Relaxed surfaces of TiSi39C40 (Pm)

Miller indices refer to the conventional cell with roughly a = 5.3 Å, b = 15.4 Å, c = 10.2 Å, beta = 100.0°. A slab's termination, or an adsorbate's site, needn't be the most stable one. Unless it was free, the lattice is the bulk crystal's, which may come from another functional.

A (010) slab (40 C, 39 Si and 1 Ti atoms), relaxed in r2SCAN with the first 32 atoms held:
80
Lattice="5.3436 0 0 -1.7793 10.0852 0 0 0 28.5895" pbc="T T F"
C 3.565 0.627 11.985
Si 3.564 2.523 11.98
C 0 3.155 11.981
Si 0.001 5.044 11.98
C 1.782 5.67 11.979
Si 1.782 7.561 11.98
C 3.563 8.185 11.982
Si -1.779 10.081 11.992
C 0.893 0.627 13.52
Si 0.891 2.523 13.52
C 2.672 3.154 13.52
Si 2.673 5.044 13.52
C -0.89 5.67 13.52
Si -0.89 7.56 13.52
C 0.891 8.186 13.52
Si 0.892 10.083 13.52
Si -1.779 10.081 15.049
C 3.565 0.627 15.056
Si 3.564 2.523 15.06
C 0 3.155 15.06
Si 0.001 5.044 15.061
C 1.782 5.67 15.062
Si 1.782 7.561 15.061
C 3.563 8.185 15.059
C 0.894 0.626 16.572
Si 0.891 2.522 16.597
C 2.672 3.154 16.603
Si 2.673 5.045 16.604
C -0.89 5.671 16.602
Si -0.889 7.56 16.599
C 0.892 8.187 16.602
Si 0.893 10.084 16.592
C 0.911 0.714 7.416
C 2.663 3.2 7.356
C -0.9 5.695 7.374
C 0.842 8.252 7.438
Si 1.077 2.445 7.603
Si 2.861 4.934 7.605
Si -0.725 7.437 7.598
Si 0.705 9.991 7.593
Si 3.56 2.529 8.834
Si 0.009 5.049 8.85
Si 5.34 0.019 8.86
C 3.576 0.642 8.892
C -0.019 3.172 8.897
C 1.77 5.699 8.884
Si 1.787 7.578 8.872
C 3.544 8.214 8.883
C 0.88 0.621 10.45
C 2.68 3.145 10.436
C -0.878 5.666 10.438
C 0.9 8.185 10.45
Si 0.895 2.518 10.453
Si 2.684 5.037 10.452
Si -0.88 7.557 10.455
Si 0.886 10.081 10.455
C 3.565 0.626 18.127
Si 3.573 2.516 18.116
C 0.007 3.155 18.139
Si 0.016 5.046 18.132
C 1.8 5.668 18.148
Si 1.797 7.559 18.123
C 3.574 8.183 18.136
Si -1.776 10.081 18.131
C 0.913 0.638 19.623
Si 2.676 0.012 19.704
Si 0.897 2.503 19.699
C 2.657 3.176 19.675
Si 2.69 5.054 19.736
C -0.891 5.697 19.719
Si -0.886 7.605 19.724
C 0.88 8.214 19.687
Si 3.734 2.418 20.957
Si 0.204 4.908 20.989
Si 1.965 7.46 20.966
C 3.529 0.681 21.197
C 0.002 3.142 21.229
C 1.775 5.703 21.215
C 3.519 8.299 21.162
Ti 0.056 0.123 21.424

A (100) slab (80 C, 78 Si and 2 Ti atoms), relaxed in r2SCAN with the first 80 atoms held:
160
Lattice="10.241 0 0 0 15.4384 0 0 0 24.252" pbc="T T F"
C 7.905 1.551 9.992
C 7.907 4.638 9.991
C 7.906 7.719 9.989
C 7.907 10.801 9.991
C 7.905 13.887 9.992
Si 9.775 1.576 10.317
Si 9.775 4.647 10.321
Si 9.774 7.719 10.32
Si 9.775 10.791 10.321
Si 9.775 13.862 10.317
C 5.269 0 10.422
C 5.277 3.093 10.431
C 5.274 6.178 10.43
C 5.274 9.261 10.43
C 5.277 12.345 10.431
Si 7.136 0 10.751
Si 7.137 3.096 10.76
Si 7.136 6.179 10.759
Si 7.136 9.26 10.759
Si 7.137 12.342 10.76
C 2.654 1.554 10.874
C 2.641 4.637 10.869
C 2.642 7.719 10.869
C 2.641 10.802 10.869
C 2.654 13.885 10.874
C 0.056 0 11.183
Si 4.511 1.549 11.2
Si 4.504 4.636 11.199
Si 4.503 7.719 11.198
Si 4.504 10.803 11.199
Si 4.511 13.89 11.2
C 10.237 3.111 11.32
C 10.239 6.184 11.31
C 10.239 9.255 11.31
C 10.237 12.328 11.32
Si 1.881 0 11.611
Si 1.867 3.096 11.64
Si 1.865 6.179 11.638
Si 1.865 9.259 11.638
Si 1.867 12.342 11.64
C 7.381 0 12.612
C 7.439 3.099 12.624
C 7.442 6.181 12.621
C 7.442 9.258 12.621
C 7.439 12.339 12.624
Ti 9.371 0 12.969
Si 9.307 3.136 12.955
Si 9.309 6.19 12.952
Si 9.309 9.248 12.952
Si 9.307 12.303 12.955
C 4.802 1.55 13.064
C 4.811 4.638 13.061
C 4.81 7.719 13.061
C 4.811 10.8 13.061
C 4.802 13.888 13.064
Si 6.667 1.553 13.392
Si 6.671 4.64 13.391
Si 6.671 7.719 13.39
Si 6.671 10.798 13.391
Si 6.667 13.885 13.392
C 2.143 0 13.495
C 2.185 3.103 13.5
C 2.178 6.18 13.5
C 2.178 9.258 13.5
C 2.185 12.336 13.5
Si 4.027 0 13.825
Si 4.042 3.097 13.83
Si 4.039 6.179 13.83
Si 4.039 9.26 13.83
Si 4.042 12.341 13.83
C 9.774 4.668 13.941
C 9.775 7.719 13.941
C 9.774 10.771 13.941
C 9.805 1.679 13.987
C 9.805 13.759 13.987
Si 1.408 1.575 14.278
Si 1.4 4.642 14.268
Si 1.401 7.719 14.268
Si 1.4 10.796 14.268
Si 1.408 13.863 14.278
Ti 0.143 0 7.49
C 8.505 0 7.467
C 8.415 3.091 7.472
C 8.421 6.178 7.469
C 8.421 9.26 7.469
C 8.415 12.347 7.472
Si 10.08 3.106 7.932
Si 10.089 6.184 7.904
Si 10.089 9.254 7.904
Si 10.08 12.332 7.932
C 5.807 1.532 8.033
Si 7.666 1.525 8.048
C 5.792 4.634 8.003
Si 7.624 4.636 8.018
C 5.793 7.719 8.017
Si 7.628 7.719 8.023
C 5.792 10.804 8.003
Si 7.624 10.803 8.018
C 5.807 13.906 8.033
Si 7.666 13.914 8.048
C 3.058 0 8.254
C 3.131 6.177 8.342
C 3.131 9.261 8.342
Si 4.88 0 8.448
C 3.142 3.088 8.368
C 3.142 12.351 8.368
Si 4.953 3.091 8.496
Si 4.937 6.174 8.486
Si 4.937 9.264 8.486
Si 4.953 12.348 8.496
C 0.513 1.605 8.698
C 0.522 4.653 8.66
C 0.521 7.719 8.66
C 0.522 10.785 8.66
C 0.513 13.834 8.698
Si 2.372 1.54 8.944
Si 2.387 4.638 8.938
Si 2.387 7.719 8.934
Si 2.387 10.801 8.938
Si 2.372 13.898 8.944
C 7.009 1.55 15.323
C 7.01 4.634 15.319
C 7.009 7.719 15.317
C 7.01 10.804 15.319
C 7.009 13.889 15.323
Si 8.899 7.719 15.647
C 4.354 0 15.737
Si 6.139 0 15.712
Si 8.899 1.569 15.659
Si 6.136 3.092 15.721
Si 8.902 4.64 15.655
Si 6.138 6.177 15.721
Si 6.138 9.262 15.721
Si 8.902 10.799 15.655
Si 6.136 12.346 15.721
Si 8.899 13.869 15.659
C 4.352 3.092 15.759
C 4.354 6.178 15.751
C 4.354 9.261 15.751
C 4.352 12.347 15.759
C 1.77 1.553 16.214
C 1.763 4.637 16.204
C 1.766 7.719 16.201
C 1.763 10.802 16.204
C 1.77 13.886 16.214
C 9.389 0 16.447
C 9.374 3.104 16.518
C 9.379 6.182 16.488
C 9.379 9.257 16.488
C 9.374 12.334 16.518
Si 0.87 0 16.629
Si 0.862 6.18 16.641
Si 0.862 9.259 16.641
Si 3.63 1.539 16.672
Si 0.861 3.096 16.656
Si 3.622 4.638 16.667
Si 3.624 7.719 16.673
Si 3.622 10.8 16.667
Si 0.861 12.342 16.656
Si 3.63 13.9 16.672

A (001) slab (80 C, 78 Si and 2 Ti atoms), relaxed in r2SCAN with the first 80 atoms held:
160
Lattice="5.3436 0 0 0 15.4384 0 0 0 32.9763" pbc="T T F"
Si 5.342 0 12.387
Si 2.673 1.549 12.406
Si 0.001 3.097 12.401
Si 2.673 4.636 12.4
Si 0.001 6.179 12.399
Si 2.673 7.719 12.399
Si 0.001 9.26 12.399
Si 2.673 10.803 12.4
Si 0.001 12.341 12.401
Si 2.673 13.89 12.406
C 1.775 0 13.018
C 4.458 1.55 13.017
C 1.782 3.093 13.028
C 4.454 4.638 13.026
C 1.782 6.178 13.025
C 4.454 7.719 13.024
C 1.782 9.261 13.025
C 4.454 10.8 13.026
C 1.782 12.345 13.028
C 4.458 13.888 13.017
Si 1.775 0 14.913
Si 4.457 1.553 14.911
Si 1.784 3.096 14.916
Si 4.455 4.64 14.915
Si 1.782 6.179 14.915
Si 4.454 7.719 14.914
Si 1.782 9.26 14.915
Si 4.455 10.798 14.915
Si 1.784 12.342 14.916
Si 4.457 13.885 14.911
C 3.565 0 15.479
C 0.893 1.551 15.54
C 3.566 3.099 15.538
C 0.892 4.638 15.541
C 3.563 6.181 15.54
C 0.891 7.719 15.54
C 3.563 9.258 15.54
C 0.892 10.801 15.541
C 3.566 12.339 15.538
C 0.893 13.887 15.54
Si 0.889 1.576 17.437
Si 3.568 3.136 17.435
Si 0.893 4.647 17.438
Si 3.565 6.19 17.436
Si 0.892 7.719 17.437
Si 3.565 9.248 17.436
Si 0.893 10.791 17.438
Si 3.568 12.303 17.435
Si 0.889 13.862 17.437
Ti 3.57 0 17.5
C 1.651 0 18.102
C 4.498 1.679 18.104
C 1.796 3.111 18.067
C 4.458 4.668 18.066
C 1.786 6.184 18.067
C 4.457 7.719 18.067
C 1.786 9.255 18.067
C 4.458 10.771 18.066
C 1.796 12.328 18.067
C 4.498 13.759 18.104
Si 1.755 0 19.973
Si 4.464 1.575 19.971
Si 1.786 3.096 19.965
Si 4.455 4.642 19.961
Si 1.784 6.179 19.962
Si 4.455 7.719 19.962
Si 1.784 9.259 19.962
Si 4.455 10.796 19.961
Si 1.786 12.342 19.965
Si 4.464 13.863 19.971
C 3.565 0 20.558
C 0.895 1.554 20.607
C 3.563 3.103 20.601
C 0.893 4.637 20.593
C 3.564 6.18 20.595
C 0.892 7.719 20.593
C 3.564 9.258 20.595
C 0.893 10.802 20.593
C 3.563 12.336 20.601
C 0.895 13.885 20.607
Si 2.681 7.719 6.978
Ti 0.045 0 7.112
Si 0.014 2.942 7.125
Si 0.014 12.497 7.125
Si 2.679 1.453 7.27
Si 2.679 13.985 7.27
Si 0.019 6.158 7.614
Si 0.019 9.28 7.614
Si 2.706 4.589 7.71
Si 2.706 10.849 7.71
C 3.58 3.05 7.913
C 0.898 4.592 7.889
C 3.568 6.178 7.928
C 0.907 7.719 7.916
C 3.568 9.26 7.928
C 0.898 10.846 7.889
C 3.58 12.388 7.913
C 3.592 0 8.047
C 0.934 1.553 8.028
C 0.934 13.885 8.028
Si 3.594 0 9.89
Si 0.903 1.516 9.874
Si 3.57 3.047 9.856
Si 0.874 4.593 9.881
Si 3.553 6.183 9.886
Si 0.9 7.719 9.869
Si 3.553 9.256 9.886
Si 0.874 10.845 9.881
Si 3.57 12.391 9.856
Si 0.903 13.923 9.874
C 0.012 0 10.537
C 2.68 1.542 10.515
C 5.342 3.079 10.492
C 2.668 4.629 10.479
C 0 6.173 10.478
C 2.669 7.719 10.484
C 0 9.265 10.478
C 2.668 10.809 10.479
C 5.342 12.36 10.492
C 2.68 13.897 10.515
Si 3.568 0 22.465
Si 0.897 1.541 22.498
Si 3.562 3.087 22.528
Si 0.889 4.642 22.525
Si 3.566 6.183 22.492
Si 0.893 7.719 22.479
Si 3.566 9.255 22.492
Si 0.889 10.797 22.525
Si 3.562 12.352 22.528
Si 0.897 13.897 22.498
C 0.005 0 23.035
C 2.676 7.719 23.044
C 2.679 1.529 23.073
C 5.342 3.076 23.118
C 2.668 4.65 23.117
C 0.002 6.19 23.078
C 0.002 9.248 23.078
C 2.668 10.788 23.117
C 5.342 12.362 23.118
C 2.679 13.909 23.073
Si 0.054 0 24.959
Si 2.71 1.558 25.045
Si 0.034 6.161 25.044
Si 2.729 7.719 24.967
Si 0.034 9.277 25.044
Si 2.71 13.88 25.045
Si 0.085 3.112 25.198
Si 2.755 4.605 25.193
Si 2.755 10.833 25.193
Si 0.085 12.327 25.198
C 1.822 0 25.392
C 4.514 1.547 25.366
C 1.84 6.17 25.363
C 4.495 7.719 25.406
C 1.84 9.268 25.363
C 4.514 13.891 25.366
C 1.865 3.077 25.539
C 4.534 4.64 25.537
C 4.534 10.799 25.537
C 1.865 12.361 25.539

A (001) slab (80 C, 78 Si and 2 Ti atoms), relaxed in r2SCAN with the first 80 atoms held:
160
Lattice="5.3436 0 0 0 15.4384 0 0 0 32.9763" pbc="T T F"
Si 5.342 0 12.387
Si 2.673 1.549 12.406
Si 0.001 3.097 12.401
Si 2.673 4.636 12.4
Si 0.001 6.179 12.399
Si 2.673 7.719 12.399
Si 0.001 9.26 12.399
Si 2.673 10.803 12.4
Si 0.001 12.341 12.401
Si 2.673 13.89 12.406
C 1.775 0 13.018
C 4.458 1.55 13.017
C 1.782 3.093 13.028
C 4.454 4.638 13.026
C 1.782 6.178 13.025
C 4.454 7.719 13.024
C 1.782 9.261 13.025
C 4.454 10.8 13.026
C 1.782 12.345 13.028
C 4.458 13.888 13.017
Si 1.775 0 14.913
Si 4.457 1.553 14.911
Si 1.784 3.096 14.916
Si 4.455 4.64 14.915
Si 1.782 6.179 14.915
Si 4.454 7.719 14.914
Si 1.782 9.26 14.915
Si 4.455 10.798 14.915
Si 1.784 12.342 14.916
Si 4.457 13.885 14.911
C 3.565 0 15.479
C 0.893 1.551 15.54
C 3.566 3.099 15.538
C 0.892 4.638 15.541
C 3.563 6.181 15.54
C 0.891 7.719 15.54
C 3.563 9.258 15.54
C 0.892 10.801 15.541
C 3.566 12.339 15.538
C 0.893 13.887 15.54
Si 0.889 1.576 17.437
Si 3.568 3.136 17.435
Si 0.893 4.647 17.438
Si 3.565 6.19 17.436
Si 0.892 7.719 17.437
Si 3.565 9.248 17.436
Si 0.893 10.791 17.438
Si 3.568 12.303 17.435
Si 0.889 13.862 17.437
Ti 3.57 0 17.5
C 1.651 0 18.102
C 4.498 1.679 18.104
C 1.796 3.111 18.067
C 4.458 4.668 18.066
C 1.786 6.184 18.067
C 4.457 7.719 18.067
C 1.786 9.255 18.067
C 4.458 10.771 18.066
C 1.796 12.328 18.067
C 4.498 13.759 18.104
Si 1.755 0 19.973
Si 4.464 1.575 19.971
Si 1.786 3.096 19.965
Si 4.455 4.642 19.961
Si 1.784 6.179 19.962
Si 4.455 7.719 19.962
Si 1.784 9.259 19.962
Si 4.455 10.796 19.961
Si 1.786 12.342 19.965
Si 4.464 13.863 19.971
C 3.565 0 20.558
C 0.895 1.554 20.607
C 3.563 3.103 20.601
C 0.893 4.637 20.593
C 3.564 6.18 20.595
C 0.892 7.719 20.593
C 3.564 9.258 20.595
C 0.893 10.802 20.593
C 3.563 12.336 20.601
C 0.895 13.885 20.607
Si 2.674 7.719 6.982
Ti 0.042 0 7.112
Si 0.005 2.946 7.131
Si 0.005 12.492 7.131
Si 2.671 1.453 7.289
Si 2.671 13.986 7.289
Si 0.011 6.157 7.57
Si 0.011 9.282 7.57
Si 2.694 4.589 7.717
Si 2.694 10.849 7.717
C 3.574 3.049 7.919
C 0.89 4.589 7.894
C 3.559 6.174 7.929
C 0.896 7.719 7.91
C 3.559 9.264 7.929
C 0.89 10.849 7.894
C 3.574 12.389 7.919
C 0.927 1.554 8.03
C 0.927 13.885 8.03
C 3.589 0 8.052
Si 3.594 0 9.897
Si 0.901 1.517 9.877
Si 3.569 3.05 9.862
Si 0.872 4.597 9.881
Si 3.553 6.184 9.883
Si 0.896 7.719 9.859
Si 3.553 9.255 9.883
Si 0.872 10.842 9.881
Si 3.569 12.389 9.862
Si 0.901 13.922 9.877
C 0.012 0 10.538
C 2.679 1.541 10.516
C 5.342 3.079 10.493
C 2.667 4.629 10.481
C 5.342 6.174 10.479
C 2.667 7.719 10.482
C 5.342 9.265 10.479
C 2.667 10.809 10.481
C 5.342 12.36 10.493
C 2.679 13.897 10.516
Si 3.567 0 22.486
Si 0.895 1.547 22.507
Si 3.564 3.093 22.508
Si 0.892 4.636 22.504
Si 3.564 6.178 22.501
Si 0.891 7.719 22.498
Si 3.564 9.261 22.501
Si 0.892 10.803 22.504
Si 3.564 12.345 22.508
Si 0.895 13.892 22.507
C 0.003 0 23.075
C 2.679 1.541 23.079
C 0.003 3.091 23.094
C 2.673 4.636 23.091
C 0.001 6.178 23.083
C 2.673 7.719 23.085
C 0.001 9.26 23.083
C 2.673 10.802 23.091
C 0.003 12.348 23.094
C 2.679 13.897 23.079
Si 0.002 0 25.062
Si 2.68 1.545 25.07
Si 0.009 3.088 25.1
Si 2.678 4.63 25.089
Si 0.005 6.174 25.067
Si 2.675 7.719 25.078
Si 0.005 9.264 25.067
Si 2.678 10.808 25.089
Si 0.009 12.35 25.1
Si 2.68 13.893 25.07
C 1.785 0 25.422
C 4.459 1.542 25.442
C 1.792 3.085 25.45
C 4.461 4.633 25.447
C 1.786 6.175 25.442
C 4.458 7.719 25.431
C 1.786 9.264 25.442
C 4.461 10.806 25.447
C 1.792 12.353 25.45
C 4.459 13.896 25.442

A (010) slab (40 C, 39 Si and 1 Ti atoms), relaxed in RPBE with the first 56 atoms held:
80
Lattice="5.3993 0 0 -1.7979 10.189 0 0 0 28.7342" pbc="T T F"
C 2.696 3.235 6.093
C -0.91 5.757 6.112
C 0.921 0.729 6.169
C 0.847 8.342 6.178
Si 1.095 2.476 6.366
Si 2.891 4.986 6.362
Si -0.734 7.517 6.356
Si 0.709 10.097 6.356
Si 0.005 0.029 7.636
Si 3.589 2.563 7.602
Si -0.003 5.109 7.616
C 1.777 5.766 7.639
Si 1.797 7.663 7.633
C 3.572 8.307 7.643
C 3.62 0.656 7.657
C -0.026 3.212 7.659
Si 0.9 2.548 9.226
C 2.7 3.186 9.22
Si 2.701 5.097 9.219
C -0.899 5.73 9.221
Si -0.898 7.638 9.224
C 0.901 8.271 9.221
Si 0.902 10.188 9.23
C 0.903 0.632 9.251
C 3.603 0.633 10.783
Si 3.601 2.549 10.778
C 0 3.187 10.779
Si 0.001 5.096 10.778
C 1.8 5.729 10.777
Si 1.801 7.639 10.778
C 3.6 8.27 10.78
Si -1.798 10.185 10.79
C 0.902 0.634 12.335
Si 0.9 2.549 12.335
C 2.699 3.186 12.335
Si 2.7 5.096 12.335
C -0.899 5.728 12.335
Si -0.899 7.638 12.335
C 0.9 8.27 12.335
Si 0.901 10.187 12.335
C 3.603 0.633 13.886
Si 3.601 2.549 13.891
C 0 3.187 13.89
Si 0.001 5.096 13.891
C 1.8 5.729 13.892
Si 1.801 7.639 13.891
C 3.6 8.27 13.889
Si -1.798 10.185 13.879
C 0.903 0.632 15.418
Si 0.9 2.548 15.444
C 2.7 3.186 15.449
C -0.899 5.73 15.448
Si -0.898 7.638 15.446
C 0.901 8.271 15.448
Si 0.902 10.188 15.439
Si 2.701 5.097 15.45
C 3.603 0.633 16.989
Si 3.611 2.542 16.979
C 0.008 3.186 17.002
Si 0.017 5.098 16.996
C 1.819 5.727 17.011
Si 1.816 7.638 16.987
C 3.611 8.269 16.998
Si -1.794 10.187 16.995
C 0.923 0.643 18.504
Si 2.707 0.016 18.583
Si 0.906 2.529 18.579
C 2.685 3.209 18.553
Si 2.716 5.106 18.614
C -0.902 5.758 18.597
Si -0.9 7.685 18.601
C 0.885 8.302 18.566
Si 3.784 2.441 19.837
Si 1.987 7.53 19.845
Si 0.211 4.956 19.869
C 3.572 0.687 20.091
C 0.01 3.174 20.133
C 1.798 5.757 20.117
C 3.552 8.385 20.057
Ti 0.054 0.119 20.32

A (010) slab (40 C, 39 Si and 1 Ti atoms), relaxed in RPBE with the first 56 atoms held:
80
Lattice="5.3993 0 0 -1.7979 10.189 0 0 0 28.7342" pbc="T T F"
Ti 0.051 0.125 5.923
C 3.566 0.69 6.143
C 0.001 3.175 6.1
C 1.786 5.761 6.111
C 3.544 8.388 6.171
Si 3.774 2.444 6.388
Si 0.2 4.958 6.36
Si 1.979 7.534 6.379
Si 2.701 5.114 7.619
C -0.915 5.762 7.631
Si -0.91 7.69 7.627
Si 2.704 0.019 7.654
C 0.918 0.643 7.744
Si 0.895 2.53 7.658
C 2.672 3.215 7.67
C 0.876 8.305 7.658
C 3.613 0.633 9.243
Si 3.602 2.551 9.228
C -0.001 3.193 9.235
Si 0.001 5.099 9.23
C 1.801 5.732 9.226
Si 1.802 7.64 9.229
C 3.603 8.268 9.231
Si -1.794 10.185 9.269
C 0.903 0.632 10.816
Si 0.9 2.548 10.791
C 2.7 3.186 10.785
Si 2.701 5.097 10.784
C -0.899 5.73 10.786
Si -0.898 7.638 10.789
C 0.901 8.271 10.786
Si 0.902 10.188 10.795
C 3.603 0.633 12.348
Si 3.601 2.549 12.343
C 0 3.187 12.344
Si 0.001 5.096 12.343
C 1.8 5.729 12.342
Si 1.801 7.639 12.343
C 3.6 8.27 12.345
Si -1.798 10.185 12.355
C 0.902 0.634 13.9
Si 0.9 2.549 13.9
C 2.699 3.186 13.9
Si 2.7 5.096 13.9
C -0.899 5.728 13.9
Si -0.899 7.638 13.9
C 0.9 8.27 13.9
Si 0.901 10.187 13.9
Si -1.798 10.185 15.444
C 3.603 0.633 15.451
Si 3.601 2.549 15.456
C 0 3.187 15.455
Si 0.001 5.096 15.456
C 1.8 5.729 15.457
Si 1.801 7.639 15.456
C 3.6 8.27 15.454
C 0.89 0.627 17.002
Si 0.905 2.543 17
C 2.709 3.176 17.017
Si 2.713 5.088 17.002
C -0.887 5.725 17.015
Si -0.889 7.635 16.999
C 0.908 8.27 17.002
Si 0.895 10.186 16.998
Si -0.001 0.021 18.608
C 3.615 0.649 18.577
Si 3.596 2.556 18.635
C -0.02 3.205 18.572
Si 0.007 5.101 18.618
C 1.786 5.759 18.586
Si 1.802 7.657 18.594
C 3.577 8.3 18.586
Si 1.098 2.469 19.867
Si 2.896 4.981 19.866
Si -0.732 7.508 19.872
Si 0.705 10.09 19.877
C 0.848 8.335 20.048
C 0.918 0.723 20.073
C 2.699 3.23 20.14
C -0.904 5.748 20.12

A (010) slab with C added as an adsorbate (41 C, 39 Si and 1 Ti atoms), relaxed in RPBE with the first 56 atoms held:
81
Lattice="5.3993 0 0 -1.7979 10.189 0 0 0 28.7342" pbc="T T F"
Ti 0.051 0.125 5.923
C 3.566 0.69 6.143
C 0.001 3.175 6.1
C 1.786 5.761 6.111
C 3.544 8.388 6.171
Si 3.774 2.444 6.388
Si 0.2 4.958 6.36
Si 1.979 7.534 6.379
Si 2.701 5.114 7.619
C -0.915 5.762 7.631
Si -0.91 7.69 7.627
Si 2.704 0.019 7.654
C 0.918 0.643 7.744
Si 0.895 2.53 7.658
C 2.672 3.215 7.67
C 0.876 8.305 7.658
C 3.613 0.633 9.243
Si 3.602 2.551 9.228
C -0.001 3.193 9.235
Si 0.001 5.099 9.23
C 1.801 5.732 9.226
Si 1.802 7.64 9.229
C 3.603 8.268 9.231
Si -1.794 10.185 9.269
C 0.903 0.632 10.816
Si 0.9 2.548 10.791
C 2.7 3.186 10.785
Si 2.701 5.097 10.784
C -0.899 5.73 10.786
Si -0.898 7.638 10.789
C 0.901 8.271 10.786
Si 0.902 10.188 10.795
C 3.603 0.633 12.348
Si 3.601 2.549 12.343
C 0 3.187 12.344
Si 0.001 5.096 12.343
C 1.8 5.729 12.342
Si 1.801 7.639 12.343
C 3.6 8.27 12.345
Si -1.798 10.185 12.355
C 0.902 0.634 13.9
Si 0.9 2.549 13.9
C 2.699 3.186 13.9
Si 2.7 5.096 13.9
C -0.899 5.728 13.9
Si -0.899 7.638 13.9
C 0.9 8.27 13.9
Si 0.901 10.187 13.9
Si -1.798 10.185 15.444
C 3.603 0.633 15.451
Si 3.601 2.549 15.456
C 0 3.187 15.455
Si 0.001 5.096 15.456
C 1.8 5.729 15.457
Si 1.801 7.639 15.456
C 3.6 8.27 15.454
C 0.892 0.626 16.997
Si 0.912 2.531 16.998
C 2.713 3.179 17.022
Si 2.706 5.085 17.004
C -0.903 5.739 17.005
Si -0.901 7.658 17.015
C 0.901 8.27 17.005
Si 0.897 10.186 17.004
Si 0.05 5.072 18.496
Si 5.394 0.018 18.595
C 3.613 0.657 18.582
Si 3.591 2.569 18.65
C -0.005 3.192 18.578
C 1.8 5.743 18.557
Si 1.778 7.656 18.604
C 3.565 8.299 18.565
Si 1.11 2.441 19.891
C -0.871 5.737 19.942
Si 0.73 10.088 19.909
Si 2.729 5.004 20.017
Si -0.842 7.701 20.044
C 0.917 0.693 20.072
C 0.852 8.331 20.073
C 2.704 3.214 20.185
C 3.713 6.296 20.916

A (010) slab with C added as an adsorbate (41 C, 39 Si and 1 Ti atoms), relaxed in RPBE with the first 56 atoms held:
81
Lattice="5.3993 0 0 -1.7979 10.189 0 0 0 28.7342" pbc="T T F"
C 2.696 3.235 6.093
C -0.91 5.757 6.112
C 0.921 0.729 6.169
C 0.847 8.342 6.178
Si 1.095 2.476 6.366
Si 2.891 4.986 6.362
Si -0.734 7.517 6.356
Si 0.709 10.097 6.356
Si 0.005 0.029 7.636
Si 3.589 2.563 7.602
Si -0.003 5.109 7.616
C 1.777 5.766 7.639
Si 1.797 7.663 7.633
C 3.572 8.307 7.643
C 3.62 0.656 7.657
C -0.026 3.212 7.659
Si 0.9 2.548 9.226
C 2.7 3.186 9.22
Si 2.701 5.097 9.219
C -0.899 5.73 9.221
Si -0.898 7.638 9.224
C 0.901 8.271 9.221
Si 0.902 10.188 9.23
C 0.903 0.632 9.251
C 3.603 0.633 10.783
Si 3.601 2.549 10.778
C 0 3.187 10.779
Si 0.001 5.096 10.778
C 1.8 5.729 10.777
Si 1.801 7.639 10.778
C 3.6 8.27 10.78
Si -1.798 10.185 10.79
C 0.902 0.634 12.335
Si 0.9 2.549 12.335
C 2.699 3.186 12.335
Si 2.7 5.096 12.335
C -0.899 5.728 12.335
Si -0.899 7.638 12.335
C 0.9 8.27 12.335
Si 0.901 10.187 12.335
C 3.603 0.633 13.886
Si 3.601 2.549 13.891
C 0 3.187 13.89
Si 0.001 5.096 13.891
C 1.8 5.729 13.892
Si 1.801 7.639 13.891
C 3.6 8.27 13.889
Si -1.798 10.185 13.879
C 0.903 0.632 15.418
Si 0.9 2.548 15.444
C 2.7 3.186 15.449
C -0.899 5.73 15.448
Si -0.898 7.638 15.446
C 0.901 8.271 15.448
Si 0.902 10.188 15.439
Si 2.701 5.097 15.45
C 3.612 0.631 16.998
Si 3.611 2.537 16.991
C -0.003 3.199 16.996
Si -0.002 5.116 17.007
C 1.803 5.724 17.015
Si 1.812 7.635 16.989
C 3.605 8.271 16.986
Si -1.789 10.181 16.989
C 0.942 0.629 18.494
Si 0.958 2.497 18.469
Si 2.734 0.011 18.606
C 2.704 3.195 18.551
Si 2.676 5.114 18.631
C -0.93 5.766 18.562
Si -0.905 7.682 18.572
C 0.888 8.298 18.571
C 0.065 3.18 19.936
Si 1.972 7.521 19.87
Si 3.608 2.46 20.02
Si 0.085 5.139 20.008
C 3.554 8.358 20.037
C 3.546 0.659 20.175
C 1.772 5.764 20.159
Ti 0.051 0.061 20.303
C 4.636 3.738 20.906
